Relaxed structures from a DFT study of B on O's site in HfZrO4 (P-1)

They can include metastable forms and reference structures, such as a clean host or a free molecule. Learned potentials proposed many of the starting structures, and made any amorphous part.

A periodic cell (BHf12O47Zr12, charge -1, atomic moments summing to 1.4 μB), relaxed in r2SCAN:
72
Lattice="-6.0065 5.1987 -5.2178 -6.0416 -5.2094 -5.2139 -3.3502 0.0228 10.493" pbc="T T T"
O -8.513 -0.858 -7.02
Zr -10.256 0.22 -6.725
Hf -7.356 -2.367 -6.313
Hf -7.351 2.812 -6.292
O -9.062 1.736 -6.001
O -10.931 -1.262 -5.307
O -6.312 -3.97 -5.142
O -11.383 1.279 -5.076
O -6.237 1.282 -5.102
O -8.112 -1.715 -4.408
O -8.09 3.442 -4.387
Hf -9.8 -2.783 -4.102
Hf -9.814 2.379 -4.096
Zr -12.05 -0.22 -3.669
Zr -6.862 -0.236 -3.666
O -8.651 0.885 -3.379
O -10.469 -1.348 -2.692
B -5.144 -1.344 -2.722
O -5.301 3.861 -2.715
O -5.863 -3.933 -2.475
O -10.968 1.355 -2.464
O -5.835 1.428 -2.459
O -12.788 -0.889 -1.764
O -7.647 -0.893 -1.752
O -7.639 4.321 -1.773
O -2.481 -0.834 -1.741
Zr -14.531 0.207 -1.508
Zr -9.348 0.227 -1.497
Zr -4.253 0.283 -1.41
Hf -6.462 -2.408 -1.05
Hf -6.457 2.839 -1.059
O -8.212 -3.461 -0.786
O -8.169 1.746 -0.759
O -3.039 1.847 -0.789
O -10.031 -1.282 -0.086
O -4.898 -1.263 -0.028
O -10.495 1.281 0.147
O -5.374 1.315 0.177
O -12.354 -1.718 0.845
O -7.215 3.478 0.843
O -7.231 -1.735 0.851
Hf -8.954 -2.814 1.118
Hf -8.934 2.401 1.122
Zr -0.899 -0.232 1.529
Zr -11.145 -0.217 1.552
Zr -6.032 -0.214 1.561
O -7.787 -4.342 1.795
O -12.883 0.852 1.838
O -7.76 0.894 1.833
O -2.635 0.87 1.796
O -4.44 -1.358 2.544
O -9.567 -1.333 2.514
O -9.569 3.861 2.536
O -10.075 -3.816 2.758
O -10.068 1.38 2.772
O -4.928 1.366 2.769
O -6.742 -0.853 3.474
Zr -3.361 0.229 3.738
Zr -8.484 0.244 3.757
Hf -5.58 -2.377 4.166
Hf -5.565 2.824 4.171
O -7.303 -3.47 4.373
O -7.272 1.743 4.475
O -9.134 -1.265 5.101
O -4.008 -1.269 5.143
O -9.118 3.936 5.159
O -4.488 1.281 5.375
O -6.332 -1.758 6.058
Hf -8.071 -2.926 6.283
Hf -8.034 2.41 6.379
Zr -5.19 -0.214 6.795
O -6.826 0.963 7.107

A periodic cell (BHf12O47Zr12, charge +1), relaxed in r2SCAN:
72
Lattice="-6.0065 5.1987 -5.2178 -6.0416 -5.2094 -5.2139 -3.3502 0.0228 10.493" pbc="T T T"
O -8.596 -0.897 -7.025
Zr -10.284 0.22 -6.725
Hf -7.442 -2.396 -6.314
Hf -7.368 2.775 -6.327
O -9.104 1.715 -5.997
O -10.939 -1.297 -5.305
O -6.439 1.348 -5.15
O -6.277 -4 -5.085
O -11.41 1.239 -5.051
O -8.124 -1.734 -4.412
O -8.164 3.51 -4.443
Hf -9.816 -2.797 -4.069
Hf -9.8 2.334 -4.11
Zr -12.067 -0.254 -3.652
Zr -6.773 -0.207 -3.749
O -8.592 0.914 -3.357
O -10.465 -1.362 -2.675
O -5.371 3.862 -2.719
O -5.824 -3.701 -2.479
O -10.935 1.337 -2.457
O -5.778 1.35 -2.442
O -7.511 -0.916 -1.819
O -2.539 -0.922 -1.827
O -7.675 4.282 -1.764
O -12.759 -0.876 -1.717
Zr -9.3 0.191 -1.509
Zr -14.473 0.201 -1.415
Zr -4.251 0.205 -1.378
Hf -6.557 -2.454 -0.958
Hf -6.453 2.813 -1.045
O -3.058 1.701 -0.754
O -8.225 -3.521 -0.7
O -8.139 1.674 -0.714
O -10.02 -1.296 -0.067
O -4.955 -1.314 -0.141
O -10.509 1.274 0.146
O -5.373 1.281 0.2
O -7.241 3.477 0.841
O -12.378 -1.765 0.889
O -7.266 -1.738 0.881
Hf -8.973 -2.811 1.184
Hf -8.913 2.317 1.153
Zr -0.951 -0.267 1.528
Zr -11.173 -0.229 1.561
Zr -6.054 -0.217 1.581
O -7.769 -4.308 1.9
O -7.747 0.869 1.908
O -2.628 0.898 1.878
O -12.866 0.957 1.87
O -4.451 -1.373 2.516
O -9.627 -1.366 2.556
O -9.508 3.828 2.565
O -10.086 -3.883 2.812
O -10.079 1.34 2.764
O -4.944 1.343 2.81
O -6.763 -0.922 3.474
Zr -3.383 0.202 3.752
Zr -8.485 0.191 3.858
Hf -5.552 -2.428 4.103
Hf -5.568 2.813 4.208
O -7.253 -3.467 4.546
O -7.308 1.774 4.469
O -9.232 -1.411 5.109
O -4.117 -1.328 5.191
O -9.142 3.903 5.167
O -4.479 1.265 5.423
O -6.676 -1.301 6.071
Hf -8.13 -2.872 6.336
Hf -8.113 2.354 6.311
B -7.615 -0.253 6.547
Zr -4.973 -0.214 6.855
O -6.814 0.834 7.126

A periodic cell (BHf12O47Zr12, charge +3), relaxed in r2SCAN:
72
Lattice="-6.0065 5.1987 -5.2178 -6.0416 -5.2094 -5.2139 -3.3502 0.0228 10.493" pbc="T T T"
O -8.551 -0.856 -6.978
Zr -10.276 0.216 -6.716
Hf -7.396 -2.37 -6.29
Hf -7.381 2.79 -6.305
O -9.094 1.738 -6.008
O -10.938 -1.285 -5.299
O -6.317 -3.98 -5.124
O -11.411 1.252 -5.057
O -6.289 1.283 -5.103
O -8.118 -1.747 -4.395
O -8.133 3.467 -4.417
Hf -9.855 -2.783 -4.076
Hf -9.834 2.369 -4.116
Zr -12.07 -0.249 -3.651
Zr -6.956 -0.189 -3.724
O -8.642 0.871 -3.4
O -10.452 -1.357 -2.666
O -5.368 3.9 -2.709
O -5.84 -3.671 -2.486
O -10.934 1.343 -2.456
O -5.74 1.368 -2.467
O -7.441 -0.877 -1.805
O -2.529 -0.856 -1.82
O -7.664 4.329 -1.758
O -12.755 -0.87 -1.706
Zr -9.348 0.198 -1.472
Zr -14.47 0.195 -1.448
Zr -4.265 0.252 -1.349
Hf -6.466 2.828 -1.052
Hf -6.568 -2.478 -0.923
O -8.17 1.71 -0.765
O -3.072 1.764 -0.821
O -8.258 -3.475 -0.726
O -4.938 -1.295 -0.128
O -10.023 -1.276 -0.048
O -10.521 1.284 0.146
O -5.384 1.292 0.193
O -7.225 3.458 0.842
O -12.336 -1.825 0.941
O -7.241 -1.764 0.916
Hf -8.921 2.352 1.125
Hf -8.973 -2.789 1.179
Zr -0.981 -0.238 1.534
Zr -11.165 -0.217 1.579
Zr -6.047 -0.209 1.586
O -12.915 0.858 1.833
O -7.779 0.851 1.843
O -2.666 0.887 1.831
O -7.807 -4.346 1.857
O -4.456 -1.369 2.524
O -9.604 -1.354 2.585
O -9.522 3.838 2.569
O -10.106 -3.851 2.784
O -10.09 1.366 2.764
O -4.96 1.357 2.789
O -6.751 -0.876 3.509
Zr -3.391 0.212 3.736
Zr -8.489 0.24 3.754
Hf -5.561 -2.421 4.11
Hf -5.574 2.8 4.201
O -7.28 -3.466 4.496
O -7.323 1.779 4.465
O -9.154 -1.272 5.191
O -4.096 -1.302 5.189
O -9.136 3.912 5.182
O -4.485 1.279 5.398
O -6.553 -1.542 6.145
Hf -8.141 -2.95 6.313
Hf -8.101 2.487 6.336
B -7.423 -0.694 6.842
Zr -4.916 -0.165 6.83
O -6.983 0.629 6.89

A periodic cell (BHf12O47Zr12, charge -2, atomic moments summing to 0.7 μB), relaxed in r2SCAN:
72
Lattice="-6.0065 5.1987 -5.2178 -6.0416 -5.2094 -5.2139 -3.3502 0.0228 10.493" pbc="T T T"
O -8.52 -0.861 -7.027
Zr -10.261 0.246 -6.727
Hf -7.37 -2.371 -6.302
Hf -7.332 2.81 -6.281
O -9.034 1.729 -5.987
O -10.933 -1.259 -5.317
O -6.308 -3.959 -5.133
O -11.374 1.281 -5.085
O -6.224 1.277 -5.103
O -8.133 -1.717 -4.42
O -8.08 3.438 -4.381
Hf -9.805 -2.797 -4.122
Hf -9.816 2.384 -4.098
Zr -12.05 -0.214 -3.68
Zr -6.871 -0.254 -3.612
O -8.673 0.902 -3.359
O -10.492 -1.353 -2.704
B -5.21 -1.365 -2.693
O -5.292 3.856 -2.718
O -5.893 -3.971 -2.473
O -11 1.361 -2.469
O -5.838 1.433 -2.477
O -12.789 -0.88 -1.761
O -7.636 4.311 -1.774
O -7.762 -0.935 -1.744
O -2.413 -0.813 -1.726
Zr -14.523 0.228 -1.492
Zr -9.37 0.236 -1.499
Zr -4.253 0.212 -1.453
Hf -6.45 -2.373 -1.099
Hf -6.444 2.83 -1.067
O -8.21 -3.465 -0.786
O -8.163 1.741 -0.756
O -3.051 1.834 -0.801
O -10.055 -1.28 -0.08
O -4.884 -1.268 -0.01
O -10.497 1.289 0.152
O -5.38 1.302 0.162
O -12.362 -1.719 0.844
O -7.235 -1.713 0.838
O -7.207 3.476 0.84
Hf -8.943 -2.803 1.106
Hf -8.925 2.4 1.122
Zr -0.883 -0.225 1.525
Zr -11.155 -0.217 1.556
Zr -6.027 -0.213 1.556
O -7.787 -4.333 1.795
O -12.882 0.866 1.845
O -7.756 0.898 1.839
O -2.636 0.865 1.792
O -4.438 -1.357 2.55
O -9.568 -1.326 2.513
O -9.537 3.858 2.534
O -10.066 -3.807 2.758
O -10.066 1.38 2.773
O -4.929 1.363 2.766
O -6.746 -0.852 3.472
Zr -3.346 0.234 3.736
Zr -8.492 0.239 3.764
Hf -5.58 -2.37 4.168
Hf -5.568 2.827 4.165
O -7.298 -3.459 4.378
O -7.268 1.741 4.469
O -9.13 -1.273 5.107
O -3.984 -1.263 5.141
O -9.102 3.94 5.165
O -4.486 1.285 5.375
O -6.295 -1.752 6.05
Hf -8.066 -2.872 6.323
Hf -8.035 2.395 6.381
Zr -5.161 -0.215 6.797
O -6.82 0.941 7.09

A periodic cell (BHf12O47Zr12, atomic moments summing to 0.7 μB), relaxed in r2SCAN:
72
Lattice="-6.0065 5.1987 -5.2178 -6.0416 -5.2094 -5.2139 -3.3502 0.0228 10.493" pbc="T T T"
O -8.586 -0.905 -7.037
Zr -10.275 0.202 -6.709
Hf -7.44 -2.396 -6.305
Hf -7.362 2.765 -6.31
O -9.103 1.713 -5.997
O -10.949 -1.307 -5.303
O -6.294 -3.994 -5.065
O -11.408 1.235 -5.052
O -6.422 1.328 -5.149
O -8.159 -1.73 -4.426
O -8.159 3.5 -4.434
Hf -4.842 -2.854 -4.097
Hf -9.821 -2.811 -4.087
Hf -9.804 2.328 -4.106
Zr -6.736 -0.28 -3.68
Zr -12.07 -0.247 -3.656
O -8.614 0.896 -3.355
O -10.472 -1.363 -2.68
O -5.362 3.826 -2.716
O -5.83 -3.835 -2.45
O -5.785 1.344 -2.441
O -10.963 1.354 -2.448
O -7.55 -0.873 -1.755
O -2.517 -0.928 -1.835
O -7.672 4.278 -1.759
O -12.751 -0.854 -1.715
Zr -9.319 0.204 -1.507
Zr -14.464 0.221 -1.394
Zr -4.244 0.183 -1.415
Hf -6.532 -2.446 -1.036
Hf -6.45 2.8 -1.046
O -3.065 1.703 -0.767
O -8.224 -3.5 -0.734
O -8.158 1.696 -0.717
O -10.028 -1.284 -0.069
O -4.945 -1.331 -0.148
O -10.523 1.288 0.154
O -5.386 1.27 0.188
O -12.383 -1.751 0.871
O -7.25 -1.743 0.861
O -7.238 3.474 0.851
Hf -8.955 -2.794 1.165
Hf -8.914 2.319 1.155
Zr -0.932 -0.277 1.538
Zr -11.192 -0.22 1.56
Zr -6.059 -0.228 1.565
O -7.776 -4.308 1.894
O -7.757 0.861 1.896
O -2.626 0.888 1.868
O -12.884 0.963 1.881
O -9.627 -1.36 2.542
O -4.456 -1.37 2.517
O -9.493 3.829 2.572
O -10.07 -3.876 2.821
O -10.085 1.346 2.764
O -4.943 1.344 2.805
O -6.764 -0.913 3.467
Zr -3.378 0.209 3.743
Zr -8.49 0.194 3.866
Hf -5.578 -2.413 4.129
Hf -5.569 2.82 4.202
O -7.311 1.793 4.438
O -7.277 -3.446 4.56
O -9.222 -1.42 5.094
O -4.106 -1.318 5.193
O -9.138 3.91 5.174
O -4.466 1.275 5.416
O -6.654 -1.298 6.084
Hf -8.107 2.327 6.303
B -7.578 -0.213 6.544
Zr -4.949 -0.211 6.858
O -6.759 0.879 7.11

A periodic cell (BHf12O47Zr12, charge +2, atomic moments summing to 0.6 μB), relaxed in r2SCAN:
72
Lattice="-6.0065 5.1987 -5.2178 -6.0416 -5.2094 -5.2139 -3.3502 0.0228 10.493" pbc="T T T"
O -8.585 -0.883 -7.015
Zr -10.279 0.226 -6.722
Hf -7.431 -2.385 -6.318
Hf -7.367 2.777 -6.313
O -9.084 1.715 -5.99
O -10.94 -1.292 -5.305
O -6.292 -3.996 -5.105
O -11.406 1.244 -5.052
O -6.341 1.304 -5.132
O -8.125 -1.741 -4.409
O -8.14 3.482 -4.424
Hf -9.838 -2.791 -4.073
Hf -9.807 2.34 -4.107
Zr -6.849 -0.218 -3.747
Zr -12.067 -0.256 -3.65
O -8.6 0.894 -3.37
O -10.459 -1.362 -2.673
O -5.367 3.904 -2.719
O -5.825 -3.667 -2.483
O -10.925 1.334 -2.455
O -5.757 1.38 -2.455
O -7.462 -0.901 -1.819
O -2.518 -0.892 -1.805
O -7.672 4.303 -1.762
O -12.766 -0.893 -1.717
Zr -9.31 0.19 -1.496
Zr -14.473 0.196 -1.435
Zr -4.254 0.23 -1.364
Hf -6.461 2.824 -1.048
Hf -6.564 -2.47 -0.929
O -3.065 1.723 -0.775
O -8.238 -3.509 -0.706
O -8.149 1.689 -0.733
O -10.027 -1.293 -0.067
O -4.943 -1.311 -0.132
O -10.51 1.276 0.143
O -5.379 1.285 0.196
O -7.239 3.475 0.84
O -12.368 -1.779 0.909
O -7.267 -1.738 0.891
Hf -8.917 2.337 1.139
Hf -8.978 -2.806 1.18
Zr -0.974 -0.247 1.529
Zr -11.169 -0.216 1.562
Zr -6.046 -0.219 1.58
O -7.774 -4.313 1.891
O -12.881 0.934 1.859
O -7.755 0.87 1.884
O -2.647 0.898 1.863
O -9.625 -1.356 2.549
O -4.451 -1.374 2.521
O -9.509 3.832 2.567
O -10.094 -3.867 2.797
O -4.954 1.343 2.802
O -10.082 1.351 2.761
O -6.763 -0.917 3.476
Zr -3.391 0.204 3.75
Zr -8.486 0.21 3.788
Hf -5.555 -2.43 4.104
Hf -5.573 2.798 4.206
O -7.255 -3.483 4.532
O -7.303 1.739 4.505
O -9.219 -1.366 5.108
O -4.12 -1.322 5.194
O -9.137 3.903 5.174
O -4.485 1.267 5.416
O -6.652 -1.379 6.098
Hf -8.136 -2.903 6.315
Hf -8.107 2.45 6.34
B -7.583 -0.43 6.665
Zr -4.961 -0.198 6.855
O -6.886 0.769 7.056

A periodic cell (BHf12O47Zr12, charge +5), relaxed in r2SCAN:
72
Lattice="-6.0065 5.1987 -5.2178 -6.0416 -5.2094 -5.2139 -3.3502 0.0228 10.493" pbc="T T T"
O -8.465 -0.819 -6.878
Zr -10.216 0.016 -6.729
Hf -7.291 -2.415 -6.237
O -9.27 1.92 -6.204
O -10.95 -1.344 -5.301
O -11.436 1.238 -5.193
O -6.324 1.278 -5.16
O -6.259 -3.968 -5.023
O -8.157 3.366 -4.485
O -8.106 -1.773 -4.362
Hf -9.851 -2.787 -4.059
Hf -9.925 2.358 -4.073
Zr -12.104 -0.255 -3.692
Zr -7.042 -0.166 -3.746
O -8.736 0.822 -3.547
O -10.47 -1.349 -2.67
O -5.367 3.933 -2.727
O -10.96 1.33 -2.505
O -5.837 1.374 -2.525
O -5.087 -2.342 -2.398
O -2.881 -1.157 -1.888
O -12.821 -0.929 -1.799
O -7.496 -0.803 -1.808
O -7.642 4.353 -1.822
B -3.947 -2.092 -1.472
Zr -14.515 0.175 -1.513
Zr -9.407 0.182 -1.483
Zr -4.241 0.479 -1.486
Hf -6.543 2.821 -1.063
Hf -6.66 -2.383 -0.888
O -8.272 -3.449 -0.771
O -8.236 1.734 -0.82
O -3.005 1.778 -0.773
O -4.701 -1.368 -0.324
O -10.022 -1.275 -0.049
O -10.545 1.265 0.119
O -5.383 1.273 0.137
O -7.269 3.463 0.793
O -12.356 -1.739 0.883
O -7.187 -1.718 0.893
Hf -8.991 2.404 1.083
Hf -9.021 -2.828 1.194
Zr -1.056 -0.35 1.427
Zr -11.169 -0.203 1.553
Zr -6.099 -0.092 1.623
O -7.828 -4.355 1.783
O -13.032 0.768 1.846
O -2.635 0.877 1.797
O -7.804 0.917 1.853
O -4.481 -1.345 2.452
O -9.708 3.866 2.542
O -9.597 -1.367 2.599
O -10.108 1.346 2.736
O -10.133 -3.871 2.81
O -4.95 1.373 2.765
O -6.752 -0.827 3.489
Zr -3.38 0.219 3.716
Zr -8.494 0.222 3.765
Hf -5.546 -2.373 4.083
Hf -10.617 2.758 4.14
Hf -5.586 2.827 4.185
O -7.264 -3.496 4.317
O -7.309 1.747 4.486
O -4.012 -1.27 5.095
O -9.167 3.899 5.111
O -9.104 -1.261 5.277
O -4.501 1.284 5.386
O -6.299 -1.733 5.981
Hf -7.913 -2.863 6.122
Hf -8.039 2.436 6.32
Zr -5.174 -0.187 6.7
O -6.884 0.908 7.092

A periodic cell (BHf12O47Zr12, charge +4, atomic moments summing to 0.5 μB), relaxed in r2SCAN:
72
Lattice="-6.0065 5.1987 -5.2178 -6.0416 -5.2094 -5.2139 -3.3502 0.0228 10.493" pbc="T T T"
O -8.515 -0.817 -6.931
Zr -10.326 0.06 -6.742
Hf -7.338 -2.391 -6.272
O -9.279 1.965 -6.244
O -10.975 -1.34 -5.294
O -11.404 1.249 -5.156
O -6.313 1.267 -5.152
O -6.279 -3.96 -5.081
O -8.121 -1.784 -4.378
O -8.1 3.348 -4.424
Hf -9.86 -2.805 -4.074
Hf -9.876 2.366 -4.05
Zr -12.101 -0.258 -3.682
Zr -7.026 -0.2 -3.741
O -8.725 0.793 -3.541
O -10.475 -1.367 -2.675
O -5.353 3.843 -2.713
O -4.987 -1.972 -2.451
O -10.944 1.326 -2.486
O -5.87 1.344 -2.526
O -2.783 -1.077 -1.8
O -12.817 -0.919 -1.792
O -7.511 -0.852 -1.82
O -7.659 4.331 -1.801
B -3.888 -1.996 -1.457
Zr -14.522 0.193 -1.513
Zr -9.401 0.164 -1.479
Zr -4.283 0.47 -1.5
Hf -6.557 2.816 -1.06
Hf -6.604 -2.446 -0.966
O -8.271 -3.456 -0.784
O -8.238 1.713 -0.813
O -3.046 1.787 -0.799
O -4.669 -1.36 -0.268
O -10.03 -1.287 -0.057
O -10.546 1.258 0.132
O -5.401 1.262 0.129
O -7.164 -1.758 0.834
O -7.274 3.453 0.81
O -12.364 -1.749 0.872
Hf -8.993 2.386 1.094
Hf -9.005 -2.827 1.159
Zr -0.984 -0.285 1.478
Zr -11.194 -0.213 1.565
Zr -6.101 -0.141 1.597
O -7.821 -4.348 1.79
O -13.022 0.797 1.835
O -7.806 0.883 1.836
O -2.653 0.856 1.786
O -4.483 -1.359 2.474
O -9.689 3.862 2.549
O -9.595 -1.367 2.578
O -10.138 -3.863 2.787
O -10.1 1.353 2.754
O -4.963 1.356 2.755
O -6.761 -0.855 3.469
Zr -3.383 0.21 3.715
Zr -8.494 0.207 3.756
Hf -5.56 -2.389 4.115
Hf -10.594 2.776 4.174
Hf -5.593 2.816 4.179
O -7.285 -3.483 4.348
O -7.314 1.736 4.468
O -4.019 -1.28 5.111
O -9.142 3.915 5.13
O -9.132 -1.265 5.251
O -4.506 1.274 5.376
O -6.318 -1.742 6.011
Hf -7.97 -2.875 6.169
Hf -8.046 2.417 6.319
Zr -5.176 -0.197 6.711
O -6.9 0.889 7.085

A periodic cell (BHf12O47Zr12, charge -3), relaxed in r2SCAN:
72
Lattice="-6.0065 5.1987 -5.2178 -6.0416 -5.2094 -5.2139 -3.3502 0.0228 10.493" pbc="T T T"
O -8.551 -0.907 -7.041
Zr -10.259 0.245 -6.702
Hf -7.379 -2.395 -6.315
Hf -7.352 2.811 -6.285
O -8.979 1.648 -5.981
O -10.896 -1.265 -5.318
O -6.277 -3.938 -5.102
O -11.415 1.205 -5.086
O -6.223 1.256 -5.13
O -8.118 -1.741 -4.434
O -8.004 3.407 -4.343
Hf -9.828 -2.844 -4.126
Hf -9.856 2.461 -4.107
Zr -12.035 -0.217 -3.683
Zr -6.948 -0.219 -3.717
O -8.677 0.813 -3.406
O -5.385 -1.336 -2.826
O -10.482 -1.366 -2.71
O -5.285 3.847 -2.716
O -5.796 -3.838 -2.486
O -5.877 1.385 -2.52
O -10.993 1.351 -2.448
O -7.689 -0.893 -1.809
O -2.447 -0.864 -1.802
O -12.77 -0.867 -1.742
O -7.585 4.372 -1.747
Zr -14.498 0.229 -1.466
Zr -9.347 0.229 -1.509
Zr -4.293 0.222 -1.489
Hf -6.436 2.824 -1.069
Hf -6.413 -2.313 -1.003
O -3.025 1.739 -0.777
O -8.191 1.783 -0.799
O -8.211 -3.489 -0.726
O -10.065 -1.267 -0.097
B -4.829 -1.224 -0.059
O -5.424 1.449 0.148
O -10.492 1.292 0.159
O -12.367 -1.725 0.841
O -7.356 -1.673 0.838
O -7.216 3.502 0.834
Hf -8.94 -2.81 1.104
Hf -8.917 2.397 1.13
Zr -5.944 -0.239 1.497
Zr -0.883 -0.219 1.546
Zr -11.169 -0.209 1.552
O -12.878 0.904 1.847
O -7.799 0.887 1.806
O -2.574 0.906 1.848
O -7.773 -4.313 1.852
O -9.612 -1.34 2.522
O -9.514 3.851 2.554
O -4.38 -1.374 2.676
O -10.083 -3.84 2.78
O -10.09 1.375 2.771
O -4.892 1.367 2.757
O -6.763 -0.901 3.479
Zr -8.46 0.227 3.705
Zr -3.337 0.234 3.758
Hf -5.567 -2.372 4.189
Hf -5.558 2.824 4.155
O -7.292 1.773 4.412
O -7.302 -3.462 4.467
O -9.152 -1.279 5.104
O -4.009 -1.247 5.203
O -9.097 3.946 5.161
O -4.519 1.296 5.369
O -6.332 -1.742 6.088
Hf -8.043 2.393 6.344
Hf -8.075 -2.791 6.361
Zr -5.148 -0.208 6.799
O -6.869 0.888 6.979

A periodic cell (BHf12O47Zr12, charge -1), relaxed in r2SCAN:
72
Lattice="-6.0065 5.1987 -5.2178 -6.0416 -5.2094 -5.2139 -3.3502 0.0228 10.493" pbc="T T T"
O -8.508 -0.915 -7.035
Zr -10.235 0.196 -6.716
Hf -7.392 -2.444 -6.309
Hf -7.381 2.81 -6.282
O -9.063 1.698 -5.988
O -10.887 -1.284 -5.321
O -6.273 -3.958 -5.117
O -11.4 1.171 -5.13
O -6.245 1.281 -5.092
O -8.103 -1.731 -4.445
O -8.155 3.47 -4.393
Hf -9.781 -2.801 -4.1
Hf -9.919 2.42 -4.114
Zr -12.034 -0.232 -3.696
Zr -6.943 -0.203 -3.719
O -8.668 0.879 -3.421
O -5.372 -1.397 -2.817
O -10.491 -1.335 -2.701
O -5.31 3.794 -2.717
O -5.784 -3.933 -2.565
O -10.984 1.375 -2.478
O -5.877 1.303 -2.437
O -7.764 -0.95 -1.883
O -2.564 -0.923 -1.779
O -12.778 -0.879 -1.734
O -7.581 4.345 -1.744
Zr -14.506 0.207 -1.46
Zr -9.367 0.254 -1.523
Zr -4.384 0.086 -1.37
Hf -6.537 -2.46 -1.316
Hf -6.425 2.797 -1.046
O -8.179 1.755 -0.772
O -8.229 -3.455 -0.726
O -3.036 1.674 -0.749
O -9.996 -1.253 -0.073
B -5.467 -1.288 0.076
O -10.507 1.305 0.147
O -5.358 1.458 0.234
O -6.801 -1.796 0.761
O -7.229 3.489 0.842
O -12.347 -1.73 0.87
Hf -8.874 -2.816 1.121
Hf -8.954 2.418 1.127
Zr -0.9 -0.259 1.521
Zr -11.128 -0.207 1.559
Zr -5.981 0.011 1.705
O -7.761 -4.312 1.845
O -12.847 0.89 1.843
O -7.837 0.879 1.822
O -2.569 0.913 1.879
O -9.525 -1.346 2.502
O -4.402 -1.331 2.646
O -9.579 3.862 2.57
O -10.063 -3.841 2.78
O -10.099 1.371 2.791
O -4.846 1.411 2.847
O -6.794 -0.875 3.503
Zr -8.511 0.228 3.768
Zr -3.313 0.198 3.794
Hf -5.578 -2.357 4.177
Hf -5.547 2.862 4.213
O -7.297 -3.463 4.444
O -7.259 1.737 4.463
O -9.165 -1.275 5.117
O -4.02 -1.249 5.202
O -9.141 3.926 5.171
O -4.447 1.317 5.449
O -6.335 -1.725 6.068
Hf -8.033 -2.829 6.315
Hf -8.016 2.372 6.383
Zr -5.186 -0.187 6.833
O -6.906 0.875 7.098

A periodic cell (BHf12O47Zr12, charge +1), relaxed in r2SCAN:
72
Lattice="-6.0065 5.1987 -5.2178 -6.0416 -5.2094 -5.2139 -3.3502 0.0228 10.493" pbc="T T T"
O -8.552 -0.835 -6.974
Zr -10.35 0.285 -6.783
Hf -7.385 -2.377 -6.307
O -9.001 1.788 -5.938
O -10.977 -1.282 -5.302
O -6.284 -3.896 -5.11
O -6.25 1.313 -5.063
O -11.351 1.297 -5.025
O -8.171 -1.735 -4.415
O -8.12 3.5 -4.427
Hf -9.863 -2.808 -4.105
Hf -4.715 -2.778 -4.051
Hf -9.822 2.39 -3.974
Zr -6.991 -0.227 -3.704
Zr -12.05 -0.214 -3.644
O -8.657 0.912 -3.351
O -5.427 -1.22 -2.77
O -10.477 -1.336 -2.679
O -5.333 3.889 -2.701
O -6.043 -3.898 -2.541
O -5.833 1.422 -2.465
O -10.954 1.363 -2.391
O -2.855 -1.315 -1.806
O -7.639 -0.875 -1.762
O -7.682 4.298 -1.8
O -12.802 -0.866 -1.732
Zr -4.329 0.301 -1.52
Zr -9.35 0.209 -1.43
B -3.804 -2.357 -1.334
Hf -6.332 -2.401 -1.116
Hf -6.503 2.869 -1.052
O -3.032 1.68 -0.782
O -8.146 -3.478 -0.738
O -8.188 1.746 -0.713
O -10.032 -1.265 -0.051
O -5.371 1.197 0.14
O -10.512 1.308 0.214
O -7.108 -1.706 0.791
O -12.34 -1.728 0.892
O -7.253 3.515 0.854
Hf -8.883 -2.774 1.105
Hf -8.96 2.424 1.15
Zr -0.917 -0.184 1.51
Zr -11.167 -0.201 1.606
Zr -6.096 -0.155 1.622
O -12.926 0.871 1.839
O -2.672 0.896 1.818
O -7.748 -4.256 1.887
O -7.79 0.927 1.88
O -4.49 -1.318 2.479
O -9.564 -1.333 2.552
O -9.667 3.918 2.596
O -10.11 -3.835 2.779
O -10.058 1.394 2.826
O -4.957 1.402 2.781
O -6.777 -0.857 3.504
Zr -3.328 0.287 3.731
Zr -8.483 -4.89 3.779
Zr -8.493 0.235 3.803
Hf -5.599 -2.368 4.207
Hf -5.579 2.855 4.19
Hf -10.532 2.837 4.261
O -7.304 -3.416 4.524
O -7.284 1.752 4.519
O -4.02 -1.241 5.142
O -9.186 -1.246 5.166
O -9.073 3.975 5.186
O -4.456 1.31 5.383
O -6.349 -1.672 6.079
Hf -8.011 2.437 6.412
Zr -5.122 -0.158 6.729
O -6.834 0.906 7.139
